Relaxed structures from a DFT study of the asymmetric 61.9° grain boundary (1 -5 5)/(-7 -1 1) (Σ17) in L12 Al3Lu

They can include metastable forms and reference structures, such as a clean host or a free molecule. Learned potentials proposed many of the starting structures, and made any amorphous part.

A form of the boundary (156 Al and 52 Lu atoms), relaxed in r2SCAN:
208
Lattice="5.883 0 -0.0001 2.9415 21.0066 -0.0035 0.005 -7.718 30.539" pbc="T T T"
Al 2.941 2.071 0.23
Lu 5.882 2.074 0.22
Al 4.408 12.553 0.327
Al 7.356 12.554 0.327
Al 2.942 6.18 0.821
Lu 5.883 6.188 0.8
Al 4.404 16.675 0.959
Al 7.361 16.676 0.96
Al 1.472 -0.203 1.45
Al 4.411 -0.204 1.45
Al 2.942 10.302 1.453
Lu 5.883 10.289 1.46
Al 1.469 3.932 1.974
Al 4.416 3.93 1.975
Al 2.941 14.412 2.128
Lu 5.882 14.414 2.092
Al 1.473 8.021 2.585
Al 4.409 8.021 2.585
Al 2.942 18.522 2.743
Lu 5.883 18.543 2.691
Lu 2.941 1.663 3.131
Al 5.882 1.665 3.091
Al 4.405 12.131 3.234
Al 7.358 12.13 3.235
Al 5.885 5.802 3.722
Lu 2.942 5.785 3.774
Al 4.403 16.289 3.891
Al 7.362 16.291 3.89
Al 1.472 -0.619 4.385
Al 4.412 -0.617 4.383
Lu 2.941 9.828 4.383
Al 5.882 9.815 4.382
Al 1.467 3.524 4.861
Al 4.414 3.522 4.864
Al 5.882 13.982 4.972
Lu 2.94 13.95 5.109
Al 1.485 7.626 5.582
Al 4.398 7.626 5.579
Al 5.884 18.209 5.734
Lu 2.942 18.189 5.839
Lu 5.883 1.293 5.911
Al 2.941 1.331 5.988
Al 4.42 11.593 6.076
Al 7.344 11.59 6.078
Lu 5.883 5.377 6.622
Al 4.595 15.887 6.601
Al 7.172 15.888 6.601
Al 2.942 5.433 6.682
Al 1.544 -0.66 7.35
Al 4.34 -0.658 7.352
Lu 5.882 9.412 7.377
Al 2.94 9.429 7.507
Lu 5.882 13.256 7.819
Al 2.941 12.973 7.973
Al 1.505 2.179 8.148
Al 4.378 2.178 8.149
Al 1.567 7.267 8.569
Al 4.314 7.267 8.569
Lu 2.941 15.688 8.821
Al 1.558 4.672 8.867
Al 4.324 4.671 8.867
Al 5.883 15.657 9.035
Lu 5.884 18.418 8.999
Al 2.942 18.497 9.173
Al 4.353 11.068 9.357
Al 7.411 11.068 9.355
Al 2.943 0.223 9.804
Lu 5.883 0.286 9.822
Al 4.402 13.716 10.306
Al 7.365 13.715 10.305
Lu 2.941 2.98 10.593
Al 5.883 3.075 10.559
Al 2.942 5.928 10.882
Lu 5.883 6.029 10.869
Lu 2.941 8.881 10.997
Al 4.395 16.711 11.016
Al 7.372 16.712 11.017
Al 5.882 8.912 11.275
Al 1.492 -1.553 11.53
Al 4.392 -1.553 11.529
Al 2.942 11.776 11.882
Lu 5.883 11.783 11.883
Al 1.45 1.237 12.231
Al 4.433 1.237 12.231
Lu 2.943 14.705 12.613
Al 5.884 14.699 12.597
Al 1.461 4.184 12.773
Al 4.424 4.183 12.773
Al 1.482 7.086 13.135
Al 4.401 7.085 13.135
Al 2.942 17.599 13.302
Lu 5.884 17.607 13.308
Al 4.393 9.904 13.599
Al 7.375 9.903 13.597
Lu 5.884 -0.555 13.938
Al 2.943 -0.538 13.921
Al 4.421 12.785 14.257
Al 7.347 12.786 14.258
Lu 2.944 2.342 14.546
Al 5.884 2.327 14.58
Al 4.427 15.68 14.929
Al 7.343 15.68 14.928
Al 2.944 5.199 15.069
Lu 5.886 5.222 15.053
Lu 2.943 8.061 15.485
Al 5.885 8.084 15.469
Al 1.486 -2.396 15.61
Al 4.402 -2.396 15.609
Lu 5.885 10.941 15.992
Al 2.944 10.957 15.958
Al 1.482 0.498 16.28
Al 4.408 0.499 16.281
Lu 2.945 13.839 16.599
Al 5.886 13.822 16.616
Al 1.454 3.381 16.941
Al 4.436 3.38 16.939
Lu 2.944 -4.323 17.23
Al 5.887 -4.316 17.236
Al 4.428 6.199 17.403
Al 7.346 6.197 17.403
Al 4.405 9.1 17.764
Al 7.368 9.1 17.764
Al 2.944 -1.415 17.941
Lu 5.886 -1.421 17.925
Al 4.396 12.046 18.307
Al 7.379 12.046 18.307
Lu 2.946 1.5 18.655
Al 5.887 1.507 18.656
Al 4.437 14.837 19.008
Al 7.336 14.837 19.007
Al 2.947 4.371 19.263
Al 1.457 -3.428 19.521
Al 4.433 -3.427 19.522
Lu 5.888 4.402 19.541
Lu 2.946 7.255 19.668
Al 5.887 7.355 19.656
Lu 5.888 10.303 19.945
Al 2.946 10.209 19.979
Al 1.464 -0.432 20.233
Al 4.427 -0.433 20.232
Lu 2.946 12.998 20.716
Al 5.886 13.061 20.734
Al 1.418 2.215 21.183
Al 4.476 2.216 21.181
Al 5.887 -5.214 21.365
Lu 2.945 -5.135 21.539
Al 2.946 -2.373 21.503
Lu 5.887 -2.404 21.716
Al 4.505 8.612 21.671
Al 7.27 8.612 21.671
Al 4.515 6.017 21.969
Al 7.262 6.016 21.969
Al 4.451 11.105 22.389
Al 7.324 11.104 22.389
Al 5.888 0.311 22.565
Lu 2.947 0.027 22.718
Al 5.889 3.855 23.031
Lu 2.947 3.872 23.16
Al 4.489 13.942 23.186
Al 7.285 13.943 23.188
Al 1.657 -2.604 23.937
Al 4.234 -2.603 23.937
Lu 2.946 7.906 23.916
Al 5.887 7.85 23.855
Al 1.485 1.693 24.46
Al 4.409 1.691 24.462
Lu 2.946 11.99 24.626
Al 5.887 11.953 24.55
Lu 5.886 -4.905 24.699
Al 2.945 -4.925 24.804
Al 4.43 5.657 24.959
Al 7.344 5.658 24.956
Lu 5.889 -0.667 25.429
Al 2.947 -0.698 25.566
Al 4.415 9.762 25.673
Al 7.362 9.76 25.676
Al 2.947 3.469 26.156
Lu 5.888 3.456 26.155
Al 4.417 13.9 26.155
Al 7.357 13.902 26.153
Al 1.467 -3.007 26.647
Al 4.425 -3.006 26.647
Al 2.944 7.482 26.816
Lu 5.887 7.499 26.763
Al 1.471 1.153 27.303
Al 4.424 1.153 27.304
Al 2.946 11.619 27.447
Lu 5.888 11.62 27.406
Lu 2.946 -5.259 27.847
Al 5.887 -5.238 27.794
Al 4.42 5.262 27.953
Al 7.356 5.263 27.953
Lu 2.947 -1.131 28.446
Al 5.888 -1.128 28.41
Al 4.413 9.353 28.563
Al 7.36 9.352 28.564
Lu 2.946 2.995 29.078
Al 5.887 2.981 29.085
Al 4.418 13.487 29.088
Al 7.357 13.487 29.087
Al 1.467 -3.392 29.578
Al 4.424 -3.392 29.578
Lu 2.946 7.096 29.737
Al 5.887 7.104 29.717
Al 1.473 0.73 30.211
Al 4.42 0.73 30.211
Lu 2.946 11.21 30.317
Al 5.888 11.213 30.308

A form of the boundary (153 Al and 51 Lu atoms), relaxed in r2SCAN:
204
Lattice="5.883 0 -0.0007 2.9415 21.0066 0.0179 -0.0005 10.3815 29.9185" pbc="T T T"
Lu 2.941 2.072 0.217
Al 5.882 2.073 0.23
Al 4.416 12.551 0.329
Al 7.351 12.551 0.328
Lu 2.94 6.19 0.799
Al 5.882 6.181 0.816
Al 4.421 16.672 0.961
Al 7.347 16.673 0.96
Lu 2.942 10.288 1.464
Al 5.883 10.3 1.455
Al 4.411 20.8 1.453
Al 7.355 20.803 1.452
Al 1.471 3.928 1.966
Al 4.409 3.929 1.966
Lu 2.944 14.409 2.095
Al 5.884 14.409 2.129
Al 1.467 8.023 2.586
Al 4.415 8.022 2.587
Lu 2.942 18.541 2.694
Al 5.882 18.519 2.746
Al 2.94 1.664 3.088
Lu 5.882 1.66 3.131
Al 4.418 12.128 3.24
Al 7.351 12.127 3.241
Al 2.941 5.796 3.713
Lu 5.882 5.783 3.763
Al 4.419 16.287 3.891
Al 7.349 16.287 3.891
Al 2.942 9.813 4.399
Lu 5.883 9.828 4.391
Al 4.41 20.384 4.387
Al 7.355 20.387 4.387
Al 1.475 3.52 4.849
Al 4.405 3.521 4.849
Al 2.943 13.977 4.969
Lu 5.884 13.945 5.1
Al 1.458 7.625 5.582
Al 4.427 7.625 5.583
Al 2.941 18.205 5.747
Lu 5.883 18.187 5.845
Lu 5.882 22.296 5.913
Al 2.94 22.328 5.985
Al 1.476 11.585 6.104
Al 4.408 11.584 6.105
Lu 2.941 5.367 6.602
Al 4.234 15.878 6.598
Al 7.534 15.88 6.597
Al 5.883 5.419 6.656
Lu 2.941 9.396 7.422
Al 4.336 20.341 7.361
Al 7.425 20.342 7.362
Al 5.883 9.419 7.504
Lu 2.942 13.285 7.813
Al 5.883 13.025 7.954
Al 4.372 23.132 8.162
Al 7.391 23.131 8.162
Al 1.363 7.224 8.527
Al 4.521 7.222 8.523
Al 1.376 4.63 8.83
Al 4.505 4.629 8.828
Lu 5.883 15.718 8.829
Al 2.942 15.682 9.034
Lu 2.939 18.433 9.036
Al 5.882 18.5 9.208
Al 1.4 11.114 9.312
Al 4.483 11.113 9.314
Al 2.94 21.209 9.826
Lu 5.881 21.27 9.844
Al 1.46 13.747 10.301
Al 4.423 13.746 10.3
Al 5.882 24.057 10.541
Lu 2.941 23.961 10.579
Al 5.883 5.914 10.826
Lu 2.942 6.007 10.806
Lu 5.881 8.887 10.889
Al 4.424 16.725 11.039
Al 7.341 16.725 11.037
Al 2.939 8.912 11.181
Al 4.393 19.452 11.57
Al 7.37 19.452 11.572
Lu 2.941 11.795 11.839
Al 5.882 11.79 11.83
Al 4.429 22.225 12.252
Al 7.334 22.224 12.251
Al 2.941 14.72 12.605
Lu 5.883 14.726 12.614
Al 4.415 25.172 12.725
Al 7.348 25.172 12.725
Al 1.45 7.089 13.034
Al 4.43 7.089 13.035
Al 5.881 17.61 13.34
Lu 2.94 17.622 13.358
Al 1.452 9.905 13.512
Al 4.427 9.905 13.511
Lu 5.881 20.447 13.996
Al 2.939 20.459 13.997
Al 1.473 12.796 14.216
Al 4.407 12.796 14.216
Lu 2.94 23.326 14.537
Al 5.881 23.303 14.585
Lu 2.939 5.204 14.955
Al 5.881 5.204 14.954
Al 4.41 15.707 14.955
Al 7.352 15.707 14.954
Al 2.939 8.111 15.325
Lu 5.88 8.088 15.373
Al 4.414 18.618 15.694
Al 7.348 18.619 15.694
Lu 2.939 10.967 15.914
Al 5.882 10.955 15.913
Al 4.393 21.509 16.398
Al 7.368 21.509 16.398
Al 2.939 13.804 16.57
Lu 5.88 13.792 16.551
Al 4.391 24.325 16.875
Al 7.37 24.325 16.876
Al 1.472 6.242 17.185
Al 4.406 6.242 17.184
Lu 2.937 16.689 17.296
Al 5.88 16.695 17.304
Al 1.486 9.19 17.659
Al 4.392 9.189 17.657
Al 2.938 19.624 18.08
Lu 5.88 19.619 18.071
Al 1.451 11.962 18.338
Al 4.428 11.963 18.339
Al 5.882 22.503 18.728
Al 1.48 14.689 18.872
Al 4.396 14.689 18.871
Lu 2.939 22.527 19.021
Lu 5.879 25.407 19.103
Al 2.937 25.5 19.084
Lu 5.88 7.454 19.331
Al 2.938 7.357 19.369
Al 4.397 17.668 19.609
Al 7.36 17.667 19.608
Lu 2.94 10.144 20.065
Al 5.88 10.205 20.084
Al 4.337 20.301 20.595
Al 7.421 20.3 20.597
Al 2.938 12.914 20.702
Lu 5.881 12.981 20.874
Al 5.878 15.732 20.876
Lu 2.937 15.696 21.081
Al 4.315 26.785 21.081
Al 7.444 26.784 21.08
Al 4.299 24.192 21.386
Al 7.457 24.19 21.383
Al 1.429 8.283 21.747
Al 4.448 8.282 21.747
Al 2.937 18.389 21.955
Lu 5.878 18.129 22.097
Al 2.938 21.995 22.406
Al 1.395 11.073 22.547
Al 4.484 11.073 22.549
Lu 5.879 22.019 22.487
Al 1.287 15.534 23.312
Al 4.586 15.536 23.311
Al 2.937 25.995 23.253
Lu 5.879 26.047 23.307
Al 4.412 19.83 23.804
Al 7.344 19.83 23.805
Al 5.88 9.086 23.925
Lu 2.939 9.118 23.997
Lu 2.938 13.227 24.065
Al 5.879 13.209 24.163
Al 4.393 23.789 24.327
Al 7.362 23.789 24.328
Lu 2.936 17.469 24.81
Al 5.877 17.438 24.94
Al 4.416 27.893 25.06
Al 7.345 27.894 25.06
Al 1.466 11.028 25.522
Al 4.41 11.03 25.522
Lu 2.937 21.586 25.519
Al 5.878 21.601 25.51
Al 1.472 15.127 26.019
Al 4.401 15.127 26.018
Lu 2.938 25.631 26.147
Al 5.879 25.618 26.197
Al 1.469 19.287 26.668
Al 4.402 19.286 26.669
Lu 2.938 29.754 26.779
Al 5.88 29.751 26.821
Al 2.938 12.895 27.164
Lu 5.878 12.873 27.216
Al 4.405 23.392 27.322
Al 7.354 23.391 27.323
Al 2.936 17.005 27.781
Lu 5.877 17.005 27.814
Al 4.411 27.485 27.943
Al 7.349 27.487 27.943
Lu 5.878 21.126 28.445
Al 1.465 10.612 28.458
Al 4.41 10.614 28.457
Al 2.937 21.114 28.454
Al 1.473 14.741 28.95
Al 4.4 14.742 28.949
Al 2.938 25.233 29.094
Lu 5.88 25.224 29.11
Al 1.469 18.863 29.581
Al 4.404 18.863 29.581
Al 2.938 29.341 29.68
Lu 5.879 29.342 29.693

A form of the boundary (168 Al and 56 Lu atoms), relaxed in r2SCAN:
224
Lattice="5.883 0 -0.0001 2.9415 21.0066 -0.0065 0.0058 3.8533 32.872" pbc="T T T"
Al 2.941 2.075 0.223
Lu 5.882 2.075 0.212
Al 4.409 12.554 0.337
Al 7.357 12.554 0.337
Al 2.942 6.181 0.806
Lu 5.882 6.189 0.789
Al 4.405 16.672 0.969
Al 7.362 16.672 0.969
Al 4.414 20.801 1.45
Al 7.352 20.8 1.449
Al 2.942 10.303 1.454
Lu 5.883 10.289 1.459
Al 1.469 3.932 1.962
Al 4.413 3.931 1.961
Al 2.942 14.41 2.146
Lu 5.883 14.415 2.111
Al 1.475 8.023 2.578
Al 4.408 8.024 2.578
Al 2.942 18.517 2.749
Lu 5.883 18.536 2.697
Lu 2.941 1.662 3.121
Al 5.883 1.665 3.079
Al 4.409 12.133 3.245
Al 7.357 12.134 3.246
Al 5.884 5.802 3.705
Lu 2.942 5.785 3.758
Al 4.407 16.288 3.914
Al 7.36 16.288 3.914
Lu 2.942 9.833 4.382
Al 5.883 9.815 4.384
Al 4.414 20.383 4.377
Al 7.353 20.383 4.376
Al 1.469 3.521 4.85
Al 4.415 3.521 4.85
Al 5.884 13.983 5.001
Lu 2.941 13.954 5.136
Al 1.486 7.633 5.573
Al 4.399 7.633 5.572
Al 5.884 18.204 5.742
Lu 5.884 1.284 5.896
Lu 2.943 18.187 5.85
Al 2.942 1.318 5.968
Al 4.425 11.596 6.082
Al 7.342 11.595 6.082
Lu 5.884 5.38 6.592
Al 4.595 15.888 6.639
Al 7.172 15.889 6.64
Al 2.942 5.429 6.651
Al 4.493 20.335 7.336
Al 7.276 20.334 7.335
Lu 5.883 9.416 7.391
Al 2.941 9.448 7.512
Lu 5.885 13.232 7.861
Al 2.943 12.944 8.011
Al 1.506 2.155 8.126
Al 4.378 2.155 8.126
Al 1.58 7.262 8.529
Al 4.304 7.264 8.531
Al 1.565 4.664 8.822
Al 4.319 4.664 8.823
Lu 2.943 15.658 8.862
Lu 5.885 18.385 8.99
Al 5.885 15.63 9.078
Al 2.944 18.455 9.189
Al 1.512 11.057 9.418
Al 4.373 11.059 9.42
Al 5.885 21.199 9.776
Lu 2.943 21.252 9.788
Al 4.401 13.711 10.37
Al 7.369 13.71 10.367
Lu 2.942 2.96 10.537
Al 5.884 3.061 10.489
Al 2.943 5.938 10.821
Lu 5.884 6.061 10.807
Lu 2.943 8.899 11.006
Al 4.4 16.681 11.062
Al 7.37 16.681 11.064
Al 5.886 8.972 11.236
Al 4.439 19.415 11.525
Al 7.331 19.415 11.523
Al 2.944 11.794 11.961
Lu 5.885 11.824 11.978
Al 4.39 22.21 12.166
Al 7.38 22.211 12.165
Al 1.461 4.194 12.667
Al 4.425 4.194 12.668
Lu 2.944 14.705 12.705
Al 5.885 14.703 12.7
Al 1.489 7.131 13.069
Al 4.398 7.132 13.069
Al 2.944 17.567 13.365
Lu 5.886 17.584 13.367
Al 4.401 9.949 13.644
Al 1.487 9.951 13.644
Lu 2.944 20.408 13.899
Al 5.886 20.438 13.897
Lu 2.943 2.327 14.41
Al 5.885 2.314 14.437
Al 4.422 12.83 14.383
Al 7.348 12.829 14.382
Al 2.944 5.241 14.897
Lu 5.885 5.253 14.909
Al 4.425 15.695 15.071
Al 7.346 15.695 15.072
Lu 2.944 8.121 15.44
Al 5.886 8.14 15.427
Al 4.421 18.58 15.671
Al 7.35 18.581 15.671
Al 2.945 10.997 16.068
Lu 5.886 10.992 16.091
Al 4.409 21.482 16.185
Al 7.363 21.482 16.185
Al 1.467 3.368 16.688
Al 4.421 3.368 16.688
Lu 2.944 13.857 16.782
Al 5.885 13.853 16.805
Al 1.479 6.269 17.203
Al 4.409 6.27 17.202
Al 2.944 16.71 17.446
Lu 5.886 16.728 17.434
Al 1.484 9.155 17.801
Al 4.404 9.155 17.802
Lu 2.944 19.597 17.964
Al 5.886 19.609 17.976
Al 2.945 22.536 18.437
Al 1.482 12.021 18.491
Al 4.408 12.02 18.49
Lu 5.886 22.523 18.463
Al 2.944 4.412 18.976
Lu 5.886 4.441 18.974
Al 4.429 14.901 19.229
Al 7.343 14.899 19.229
Lu 2.944 7.266 19.506
Al 5.886 7.283 19.509
Al 4.432 17.718 19.804
Al 7.341 17.719 19.804
Al 2.945 10.147 20.173
Lu 5.886 10.145 20.169
Al 4.405 20.656 20.205
Al 7.368 20.656 20.206
Al 1.45 2.639 20.708
Al 4.44 2.64 20.708
Lu 2.945 13.026 20.895
Al 5.886 13.055 20.912
Al 1.499 5.435 21.35
Al 4.391 5.435 21.349
Al 2.944 15.877 21.637
Al 1.46 8.169 21.81
Al 4.43 8.168 21.811
Lu 5.886 15.951 21.867
Lu 2.946 18.789 22.066
Al 5.887 18.912 22.052
Lu 5.888 21.89 22.336
Al 2.946 21.789 22.384
Al 1.461 11.14 22.506
Al 4.428 11.139 22.504
Lu 5.886 3.597 23.085
Al 2.945 3.651 23.097
Al 4.457 13.791 23.454
Al 7.318 13.793 23.456
Al 5.886 6.395 23.684
Al 2.945 9.22 23.795
Lu 2.944 6.465 23.883
Lu 5.887 9.192 24.011
Al 4.511 20.186 24.05
Al 7.264 20.186 24.051
Al 4.526 17.586 24.342
Al 7.249 17.588 24.345
Al 4.452 22.695 24.747
Al 7.324 22.695 24.747
Al 5.887 11.906 24.862
Lu 2.944 11.618 25.013
Al 5.888 15.402 25.361
Al 1.554 4.515 25.538
Al 4.337 4.515 25.537
Lu 2.947 15.434 25.482
Al 1.658 8.961 26.233
Al 4.234 8.962 26.234
Al 5.888 19.421 26.222
Lu 2.946 19.47 26.281
Al 1.488 13.255 26.791
Al 4.405 13.254 26.791
Al 5.888 23.532 26.905
Lu 5.887 6.663 27.023
Lu 2.946 23.566 26.977
Al 2.946 6.646 27.132
Al 4.43 17.217 27.301
Al 7.344 17.216 27.3
Lu 5.889 10.896 27.737
Al 2.946 10.867 27.872
Al 4.415 21.329 28.023
Al 7.361 21.329 28.023
Al 1.476 4.466 28.497
Al 4.415 4.467 28.496
Al 2.947 15.035 28.489
Lu 5.888 15.017 28.491
Al 1.47 8.562 28.959
Al 4.423 8.562 28.959
Lu 5.887 19.065 29.115
Al 2.946 19.048 29.168
Al 1.473 12.716 29.627
Al 4.421 12.717 29.628
Al 2.947 23.185 29.794
Lu 5.889 23.188 29.752
Al 5.888 6.333 30.124
Lu 2.947 6.314 30.176
Al 4.422 16.826 30.296
Al 7.354 16.826 30.295
Al 5.888 10.44 30.728
Lu 2.947 10.434 30.763
Al 4.416 20.918 30.912
Al 7.36 20.918 30.911
Al 1.478 4.049 31.424
Al 4.416 4.048 31.423
Al 5.888 14.547 31.419
Lu 2.947 14.561 31.414
Al 1.468 8.178 31.904
Al 4.425 8.177 31.904
Lu 2.947 18.661 32.084
Al 5.888 18.668 32.067
Al 1.473 12.296 32.536
Al 4.421 12.296 32.537
Al 5.889 22.775 32.65
Lu 2.948 22.775 32.661

A form of the boundary (168 Al and 56 Lu atoms), relaxed in r2SCAN:
224
Lattice="5.883 0 0.0003 2.9415 21.0066 0.0083 0.0036 3.8288 32.8746" pbc="T T T"
Al 2.941 2.075 0.223
Lu 5.882 2.075 0.213
Al 4.409 12.554 0.337
Al 7.357 12.554 0.337
Al 2.942 6.181 0.806
Lu 5.882 6.189 0.789
Al 4.405 16.672 0.969
Al 7.362 16.672 0.969
Al 4.414 20.801 1.45
Al 7.352 20.8 1.449
Al 2.942 10.303 1.454
Lu 5.883 10.289 1.459
Al 1.469 3.932 1.962
Al 4.413 3.931 1.961
Al 2.941 14.41 2.146
Lu 5.883 14.415 2.111
Al 1.475 8.023 2.578
Al 4.408 8.024 2.577
Al 2.942 18.517 2.749
Lu 5.883 18.536 2.697
Lu 2.941 1.662 3.122
Al 5.883 1.665 3.08
Al 4.409 12.133 3.245
Al 7.357 12.134 3.246
Al 5.884 5.802 3.705
Lu 2.942 5.785 3.759
Al 4.407 16.287 3.914
Al 7.36 16.288 3.914
Lu 2.942 9.833 4.382
Al 5.883 9.815 4.383
Al 4.414 20.383 4.377
Al 7.353 20.383 4.376
Al 1.469 3.521 4.851
Al 4.415 3.521 4.851
Al 5.884 13.983 5.001
Lu 2.941 13.954 5.136
Al 1.486 7.634 5.573
Al 4.399 7.634 5.572
Al 5.884 18.204 5.742
Lu 5.884 1.284 5.896
Lu 2.943 18.187 5.85
Al 2.942 1.318 5.969
Al 4.425 11.596 6.081
Al 7.341 11.595 6.082
Lu 5.884 5.381 6.592
Al 4.595 15.888 6.639
Al 7.171 15.889 6.64
Al 2.942 5.428 6.651
Al 4.493 20.334 7.336
Al 7.275 20.334 7.336
Lu 5.883 9.415 7.39
Al 2.941 9.447 7.512
Lu 5.885 13.231 7.86
Al 2.943 12.943 8.011
Al 1.505 2.154 8.127
Al 4.379 2.153 8.127
Al 1.581 7.261 8.527
Al 4.304 7.263 8.53
Al 1.564 4.662 8.822
Al 4.32 4.663 8.823
Lu 2.943 15.657 8.862
Lu 5.885 18.384 8.99
Al 5.885 15.629 9.078
Al 2.944 18.454 9.189
Al 1.512 11.056 9.418
Al 4.373 11.058 9.42
Al 5.884 21.198 9.776
Lu 2.943 21.251 9.788
Al 4.402 13.711 10.369
Al 7.369 13.709 10.367
Lu 2.942 2.959 10.537
Al 5.884 3.059 10.488
Al 2.943 5.937 10.82
Lu 5.884 6.061 10.807
Lu 2.943 8.898 11.006
Al 4.4 16.68 11.062
Al 7.37 16.68 11.063
Al 5.885 8.971 11.241
Al 4.439 19.414 11.524
Al 7.331 19.414 11.523
Al 2.944 11.793 11.961
Lu 5.885 11.823 11.979
Al 4.39 22.209 12.165
Al 7.38 22.21 12.165
Al 1.461 4.193 12.667
Al 4.425 4.193 12.668
Lu 2.943 14.704 12.705
Al 5.885 14.702 12.699
Al 1.488 7.13 13.07
Al 4.398 7.131 13.07
Al 2.944 17.566 13.365
Lu 5.886 17.583 13.367
Al 1.487 9.95 13.645
Al 4.401 9.948 13.645
Lu 2.944 20.407 13.899
Al 5.886 20.437 13.897
Lu 2.943 2.326 14.41
Al 5.885 2.313 14.436
Al 4.422 12.829 14.383
Al 7.348 12.828 14.382
Al 2.944 5.24 14.898
Lu 5.885 5.252 14.909
Al 4.425 15.694 15.071
Al 7.345 15.695 15.071
Lu 2.943 8.12 15.44
Al 5.885 8.139 15.427
Al 4.421 18.579 15.67
Al 7.35 18.58 15.67
Al 2.945 10.996 16.068
Lu 5.886 10.992 16.091
Al 4.409 21.481 16.185
Al 7.363 21.481 16.185
Al 1.467 3.367 16.689
Al 4.421 3.367 16.688
Lu 2.944 13.856 16.782
Al 5.885 13.852 16.805
Al 1.479 6.268 17.203
Al 4.409 6.269 17.203
Al 2.944 16.71 17.446
Lu 5.886 16.728 17.433
Al 1.484 9.154 17.802
Al 4.404 9.154 17.802
Lu 2.944 19.597 17.964
Al 5.885 19.608 17.975
Al 2.945 22.535 18.437
Al 1.482 12.02 18.491
Al 4.407 12.019 18.49
Lu 5.886 22.522 18.463
Al 2.944 4.411 18.976
Lu 5.886 4.441 18.974
Al 4.429 14.9 19.228
Al 7.343 14.898 19.229
Lu 2.944 7.265 19.506
Al 5.886 7.282 19.509
Al 4.432 17.717 19.803
Al 7.341 17.718 19.803
Al 2.945 10.146 20.174
Lu 5.886 10.144 20.168
Al 4.405 20.655 20.205
Al 7.368 20.656 20.206
Al 1.45 2.638 20.708
Al 4.44 2.639 20.708
Lu 2.944 13.025 20.895
Al 5.886 13.055 20.912
Al 1.499 5.434 21.35
Al 4.391 5.434 21.349
Al 2.944 15.877 21.632
Al 1.459 8.169 21.81
Al 4.43 8.168 21.811
Lu 5.886 15.95 21.867
Lu 2.946 18.787 22.066
Al 5.887 18.911 22.053
Lu 5.888 21.889 22.336
Al 2.946 21.789 22.385
Al 1.461 11.139 22.506
Al 4.428 11.138 22.504
Al 2.945 3.65 23.097
Lu 5.886 3.598 23.085
Al 4.456 13.79 23.453
Al 7.318 13.792 23.455
Al 5.886 6.394 23.684
Al 2.945 9.219 23.795
Lu 2.944 6.464 23.883
Lu 5.886 9.191 24.012
Al 4.51 20.185 24.05
Al 7.265 20.186 24.051
Al 4.526 17.586 24.343
Al 7.249 17.587 24.346
Al 4.451 22.695 24.746
Al 7.324 22.695 24.746
Al 5.887 11.905 24.862
Lu 2.944 11.617 25.013
Al 5.888 15.401 25.361
Al 1.554 4.514 25.538
Al 4.337 4.514 25.537
Lu 2.947 15.433 25.483
Al 1.658 8.959 26.233
Al 4.234 8.96 26.234
Al 5.888 19.42 26.222
Lu 2.946 19.467 26.281
Al 1.488 13.254 26.792
Al 4.404 13.253 26.792
Al 5.888 23.53 26.904
Lu 5.887 6.661 27.023
Lu 2.946 23.564 26.977
Al 2.946 6.644 27.132
Al 4.431 17.214 27.301
Al 7.343 17.214 27.3
Lu 5.888 10.894 27.737
Al 2.946 10.866 27.872
Al 4.414 21.327 28.022
Al 7.361 21.327 28.022
Al 1.476 4.465 28.497
Al 4.415 4.465 28.496
Al 2.947 15.034 28.49
Lu 5.887 15.015 28.491
Al 1.47 8.561 28.959
Al 4.423 8.561 28.959
Lu 5.887 19.063 29.115
Al 2.946 19.047 29.168
Al 1.473 12.714 29.627
Al 4.421 12.715 29.628
Al 2.947 23.183 29.794
Lu 5.888 23.186 29.751
Al 5.888 6.332 30.124
Lu 2.946 6.313 30.176
Al 4.422 16.824 30.296
Al 7.354 16.825 30.295
Al 5.888 10.438 30.728
Lu 2.947 10.433 30.762
Al 4.416 20.917 30.912
Al 7.36 20.916 30.911
Al 1.478 4.048 31.424
Al 4.415 4.047 31.423
Al 5.888 14.545 31.419
Lu 2.947 14.559 31.414
Al 1.467 8.176 31.904
Al 4.425 8.176 31.904
Lu 2.947 18.659 32.084
Al 5.888 18.667 32.067
Al 1.472 12.294 32.536
Al 4.421 12.294 32.537
Al 5.889 22.774 32.65
Lu 2.947 22.773 32.661
